Relaxed structures: InAs0.375P0.625/Zn0.3125Cd0.6875Se on GaSb(110)

Each layer is strained to the substrate's lattice, and an alloy is one quasirandom cell.

A superlattice of the two layers (As12Cd22In32P20Se32Zn10), relaxed in r2SCAN:
128
Lattice="8.6394 0 0 0 12.218 0 0 0 33.0947" pbc="T T T"
As 2.152 4.558 0.914
P 6.483 4.65 1.043
In 4.338 6.059 1.139
P 2.162 10.733 1.05
P 6.478 10.768 1.079
In 0.016 12.145 1.079
In 4.304 12.149 1.125
In 8.618 6.058 1.169
As 8.623 1.59 3.115
In 2.159 3.101 3.092
In 6.478 3.145 3.091
P 4.326 7.717 3.108
P 8.63 7.725 3.122
In 2.16 9.167 3.075
In 6.477 9.213 3.118
As 4.333 1.593 3.151
In 8.585 0.007 5.236
As 2.157 4.671 5.208
As 6.478 4.675 5.237
In 4.318 6.224 5.214
In 8.636 6.225 5.221
As 2.158 10.73 5.211
P 6.477 10.717 5.218
In 4.369 0.005 5.257
P 4.331 1.559 7.3
P 8.621 1.555 7.292
In 2.156 3 7.267
In 6.477 3.046 7.326
P 4.329 7.73 7.291
P 8.624 7.731 7.295
In 2.156 9.154 7.32
In 6.477 9.193 7.281
As 2.156 4.665 9.323
P 6.476 4.667 9.327
In 4.363 6.167 9.332
In 8.589 6.166 9.33
P 2.156 10.727 9.341
P 6.476 10.733 9.333
In 4.315 12.185 9.322
In 8.637 12.186 9.324
As 4.331 1.579 11.412
As 8.62 1.574 11.426
In 2.154 3.094 11.43
In 6.477 3.14 11.379
P 4.331 7.706 11.397
P 8.62 7.707 11.391
In 2.155 9.149 11.371
In 6.476 9.198 11.396
In 4.365 0.02 13.538
As 6.477 4.649 13.541
In 4.32 6.217 13.507
In 8.632 6.219 13.497
P 6.476 10.75 13.456
As 2.156 10.76 13.472
In 8.587 0.022 13.567
As 2.155 4.659 13.553
In 2.157 2.898 15.532
In 6.476 2.907 15.546
P 4.327 7.754 15.549
P 8.626 7.761 15.533
In 2.158 9.135 15.524
In 6.475 9.172 15.457
P 4.318 1.472 15.645
P 8.636 1.472 15.687
Zn 0.022 0.003 17.54
Zn 4.297 0.002 17.484
Cd 0.013 6.162 17.489
Cd 4.299 6.178 17.531
Se 6.478 10.853 17.54
Se 2.156 4.539 17.637
Se 6.478 4.575 17.625
Se 2.159 10.77 17.661
Se 4.322 1.364 19.54
Zn 2.143 9.213 19.632
Cd 6.504 9.182 19.639
Se 0.005 1.278 19.68
Cd 2.141 2.859 19.699
Cd 6.507 2.859 19.657
Se 0.128 7.735 19.65
Se 4.199 7.782 19.685
Se 2.041 10.68 21.623
Se 6.48 4.525 21.708
Cd 0.048 6.025 21.697
Cd 4.274 6.035 21.709
Se 6.597 10.808 21.735
Zn 0.038 12.149 21.748
Cd 4.277 12.121 21.739
Se 2.163 4.39 21.857
Se 0.129 1.378 23.794
Zn 2.153 2.882 23.824
Cd 6.511 2.875 23.804
Se 0.001 7.636 23.796
Se 4.321 7.671 23.795
Cd 2.143 9.187 23.816
Cd 6.499 9.187 23.82
Se 4.208 1.468 23.888
Se 2.152 4.422 25.759
Se 6.479 10.903 25.841
Zn 0.036 12.153 25.834
Zn 4.287 12.162 25.837
Se 6.48 4.556 25.863
Cd 0.041 6.034 25.885
Cd 4.271 6.051 25.886
Se 2.164 10.781 25.944
Se 4.326 1.377 27.82
Se 0.004 1.291 27.904
Cd 2.141 2.866 27.898
Cd 6.508 2.873 27.901
Se 0.132 7.751 27.916
Se 4.199 7.785 27.929
Zn 2.15 9.227 27.893
Cd 6.503 9.203 27.902
Se 6.483 4.547 29.945
Se 2.043 10.663 29.902
Se 2.165 4.411 30.049
Cd 0.048 6.031 29.954
Cd 4.278 6.038 29.951
Se 6.602 10.782 30.04
Zn 0.035 12.145 29.964
Cd 4.286 12.11 30.002
Se 0.113 1.473 31.951
Se 4.227 1.566 32.089
Zn 2.151 3.006 32.102
Se 4.328 7.633 32.08
Se 8.634 7.599 32.1
Cd 2.143 9.203 32.135
Cd 6.52 3.053 32.158
Cd 6.5 9.212 32.186
